Relaxed surfaces of Ca3ZnMnO6 (R-3c)

Miller indices refer to the conventional cell with roughly a = 9.1 Å, c = 10.6 Å. A slab's termination, or an adsorbate's site, needn't be the most stable one. Unless it was free, the lattice is the bulk crystal's, which may come from another functional.

A (11-20) slab with O added as an adsorbate (12 Ca, 4 Mn, 25 O and 4 Zn atoms), relaxed in RPBE with the first 22 atoms held:
45
Lattice="6.4695 0 0 -0.4481 8.9782 0 0 0 23.0295" pbc="T T F"
O 0.247 5.569 6.43
O 2.314 7.9 6.429
Ca 0.842 0.613 6.53
Ca 2.17 3.877 6.531
Ca 4.516 6.734 6.854
O 2.878 1.713 7.013
O 0.134 2.776 7.011
O 5.199 0.021 7.3
O 4.282 4.468 7.3
Zn 4.741 2.244 7.751
Zn 1.281 6.734 7.791
Mn 6.153 4.506 7.886
Mn 2.879 8.961 7.887
O 1.543 4.61 8.575
O 1.02 8.857 8.575
O 5.828 6.145 8.871
O 3.205 7.321 8.871
Ca 1.505 2.245 9.339
O 3.815 1.047 9.439
O 5.666 3.44 9.438
Ca 3.665 5.103 9.678
Ca 5.368 8.364 9.678
Ca 2.15 8.326 10.838
Ca 0.432 5.106 10.868
O 2.458 3.513 11.014
O 0.756 1.034 11.206
Ca 4.657 2.263 11.213
O -0.013 7.34 11.637
O 2.646 6.181 11.746
O 4.266 8.931 11.903
O 4.8 4.593 11.972
Mn 2.929 4.451 12.639
Mn -0.446 8.923 12.64
Zn 1.429 2.286 12.814
Zn 4.487 6.623 12.77
O 1.044 4.398 13.21
O 3.35 2.696 13.405
O 1.486 8.938 13.386
O 6.103 1.674 13.563
Ca 1.326 6.65 13.819
Ca 5.373 3.823 14.038
O 5.429 7.837 14.033
Ca 4.126 0.565 14.142
O 3.502 5.384 14.156
O 1.741 8.622 14.843

A (11-20) slab with O added as an adsorbate (12 Ca, 4 Mn, 25 O and 4 Zn atoms), relaxed in RPBE with the first 22 atoms held:
45
Lattice="6.4695 0 0 -0.4481 8.9782 0 0 0 23.0295" pbc="T T F"
O 0.247 5.569 6.43
O 2.314 7.9 6.429
Ca 0.842 0.613 6.53
Ca 2.17 3.877 6.531
Ca 4.516 6.734 6.854
O 2.878 1.713 7.013
O 0.134 2.776 7.011
O 5.199 0.021 7.3
O 4.282 4.468 7.3
Zn 4.741 2.244 7.751
Zn 1.281 6.734 7.791
Mn 6.153 4.506 7.886
Mn 2.879 8.961 7.887
O 1.543 4.61 8.575
O 1.02 8.857 8.575
O 5.828 6.145 8.871
O 3.205 7.321 8.871
Ca 1.505 2.245 9.339
O 3.815 1.047 9.439
O 5.666 3.44 9.438
Ca 3.665 5.103 9.678
Ca 5.368 8.364 9.678
Ca 0.447 5.078 10.85
Ca 2.137 8.366 10.851
O 0.513 1.063 11.034
O 2.49 3.506 11.094
Ca 4.745 2.212 11.231
O -0.005 7.323 11.565
O 2.672 6.161 11.759
O 4.254 8.841 11.941
O 4.83 4.598 12.045
Mn 0.093 0.005 12.562
Zn 4.604 6.686 12.579
Mn 2.927 4.468 12.653
Zn 1.583 2.148 13.117
O 1.953 0.068 13.154
O 1.117 4.442 13.29
O 6.129 1.659 13.549
O 3.404 2.787 13.561
Ca 1.15 6.765 13.728
O 5.589 7.862 13.998
Ca 4.123 0.189 14.124
Ca 5.467 3.765 14.071
O 3.734 5.578 14.248
O 3.041 6.708 14.929

A (11-20) slab with O added as an adsorbate (12 Ca, 4 Mn, 25 O and 4 Zn atoms, net moment 2 μB), relaxed in RPBE with the first 22 atoms held:
45
Lattice="6.4695 0 0 -0.4481 8.9782 0 0 0 23.0295" pbc="T T F"
O 0.247 5.569 6.43
O 2.314 7.9 6.429
Ca 0.842 0.613 6.53
Ca 2.17 3.877 6.531
Ca 4.516 6.734 6.854
O 2.878 1.713 7.013
O 0.134 2.776 7.011
O 5.199 0.021 7.3
O 4.282 4.468 7.3
Zn 4.741 2.244 7.751
Zn 1.281 6.734 7.791
Mn 6.153 4.506 7.886
Mn 2.879 8.961 7.887
O 1.543 4.61 8.575
O 1.02 8.857 8.575
O 5.828 6.145 8.871
O 3.205 7.321 8.871
Ca 1.505 2.245 9.339
O 3.815 1.047 9.439
O 5.666 3.44 9.438
Ca 3.665 5.103 9.678
Ca 5.368 8.364 9.678
Ca 2.164 8.356 10.85
Ca 0.446 5.092 10.885
O 0.54 1.034 11.024
O 2.409 3.435 11.111
Ca 4.736 2.264 11.218
O 2.582 6.086 11.63
O 0.042 7.335 11.629
O 4.271 8.793 11.953
O 4.805 4.699 12.055
Mn -0.349 8.959 12.58
Zn 1.543 2.211 12.677
Zn 4.579 6.73 12.689
Mn 2.923 4.563 12.764
O 1.984 0.106 13.167
O 1.088 4.518 13.293
O 6.123 1.744 13.355
O 3.364 2.899 13.411
Ca 1.249 6.815 13.71
O 3.381 5.677 14.101
O 5.595 7.894 14.062
Ca 4.193 0.626 14.204
Ca 5.482 3.806 14.203
O 4.913 2.182 15.714

A (11-20) slab with Cl added as an adsorbate (12 Ca, 1 Cl, 4 Mn, 24 O and 4 Zn atoms, net moment 1 μB), relaxed in RPBE with the first 22 atoms held:
45
Lattice="6.4695 0 0 -0.4481 8.9782 0 0 0 23.0295" pbc="T T F"
O 0.247 5.569 6.43
O 2.314 7.9 6.429
Ca 0.842 0.613 6.53
Ca 2.17 3.877 6.531
Ca 4.516 6.734 6.854
O 2.878 1.713 7.013
O 0.134 2.776 7.011
O 5.199 0.021 7.3
O 4.282 4.468 7.3
Zn 4.741 2.244 7.751
Zn 1.281 6.734 7.791
Mn 6.153 4.506 7.886
Mn 2.879 8.961 7.887
O 1.543 4.61 8.575
O 1.02 8.857 8.575
O 5.828 6.145 8.871
O 3.205 7.321 8.871
Ca 1.505 2.245 9.339
O 3.815 1.047 9.439
O 5.666 3.44 9.438
Ca 3.665 5.103 9.678
Ca 5.368 8.364 9.678
Ca 2.176 8.344 10.819
Ca 0.452 5.137 10.906
O 0.364 0.993 11.007
Ca 4.733 2.244 11.233
O 2.358 3.43 11.195
O 2.635 6.167 11.588
O 0.001 7.379 11.714
O 4.809 4.591 11.887
O 4.192 8.877 12.049
Mn 0.249 0.132 12.642
Mn 3.017 4.623 12.624
Zn 4.605 6.932 12.647
O 1.978 0.23 13.034
Zn 1.584 2.524 13.071
O 1.149 4.669 13.369
O 6.227 1.878 13.455
O 3.464 2.926 13.627
Ca 1.531 6.887 13.938
Ca 5.459 4.065 14.037
O 3.709 5.745 13.977
O 5.666 8.206 14.041
Ca 4.179 0.741 14.204
Cl 2.401 8.331 16.117

A (11-20) slab with Cl added as an adsorbate (12 Ca, 1 Cl, 4 Mn, 24 O and 4 Zn atoms, net moment 1 μB), relaxed in RPBE with the first 22 atoms held:
45
Lattice="6.4695 0 0 -0.4481 8.9782 0 0 0 23.0295" pbc="T T F"
O 0.247 5.569 6.43
O 2.314 7.9 6.429
Ca 0.842 0.613 6.53
Ca 2.17 3.877 6.531
Ca 4.516 6.734 6.854
O 2.878 1.713 7.013
O 0.134 2.776 7.011
O 5.199 0.021 7.3
O 4.282 4.468 7.3
Zn 4.741 2.244 7.751
Zn 1.281 6.734 7.791
Mn 6.153 4.506 7.886
Mn 2.879 8.961 7.887
O 1.543 4.61 8.575
O 1.02 8.857 8.575
O 5.828 6.145 8.871
O 3.205 7.321 8.871
Ca 1.505 2.245 9.339
O 3.815 1.047 9.439
O 5.666 3.44 9.438
Ca 3.665 5.103 9.678
Ca 5.368 8.364 9.678
Ca 0.427 5.096 10.894
Ca 2.152 8.403 10.875
O 0.545 0.918 11.017
O 2.408 3.496 11.076
Ca 4.724 2.263 11.258
O 2.589 6.19 11.626
O -0.048 7.302 11.733
O 4.777 4.641 11.927
O 4.253 8.868 12.03
Mn 0.133 0.074 12.642
Mn 2.966 4.564 12.583
Zn 4.559 6.825 12.678
Zn 1.535 2.398 13.136
O 1.969 0.122 13.217
O 1.099 4.529 13.296
O 6.15 1.798 13.353
O 3.417 2.858 13.452
Ca 1.36 6.787 13.71
O 3.58 5.712 14.027
O 5.629 8.053 14.092
Ca 4.186 0.769 14.26
Ca 5.325 3.939 14.262
Cl 4.872 2.314 16.423

A (11-20) slab (12 Ca, 4 Mn, 24 O and 4 Zn atoms), relaxed in RPBE with the first 22 atoms held:
44
Lattice="6.4695 0 0 -0.4481 8.9782 0 0 0 23.0295" pbc="T T F"
O 0.247 5.569 6.43
O 2.314 7.9 6.429
Ca 0.842 0.613 6.53
Ca 2.17 3.877 6.531
Ca 4.516 6.734 6.854
O 2.878 1.713 7.013
O 0.134 2.776 7.011
O 5.199 0.021 7.3
O 4.282 4.468 7.3
Zn 4.741 2.244 7.751
Zn 1.281 6.734 7.791
Mn 6.153 4.506 7.886
Mn 2.879 8.961 7.887
O 1.543 4.61 8.575
O 1.02 8.857 8.575
O 5.828 6.145 8.871
O 3.205 7.321 8.871
Ca 1.505 2.245 9.339
O 3.815 1.047 9.439
O 5.666 3.44 9.438
Ca 3.665 5.103 9.678
Ca 5.368 8.364 9.678
Ca 0.429 5.107 10.859
Ca 2.134 8.366 10.852
O 0.556 1.038 11.071
O 2.418 3.431 11.113
Ca 4.752 2.244 11.192
O 2.58 6.145 11.649
O -0.041 7.317 11.68
O 4.772 4.607 11.95
O 4.244 8.858 11.967
Mn 2.919 4.519 12.646
Mn -0.357 8.976 12.643
Zn 4.53 6.757 12.745
Zn 1.516 2.256 12.801
O 1.964 0.047 13.218
O 1.05 4.492 13.251
O 6.114 1.734 13.498
O 3.371 2.795 13.543
Ca 1.289 6.752 13.68
Ca 4.083 0.63 14.008
Ca 5.406 3.898 14
O 3.498 5.6 14.089
O 5.558 7.936 14.117
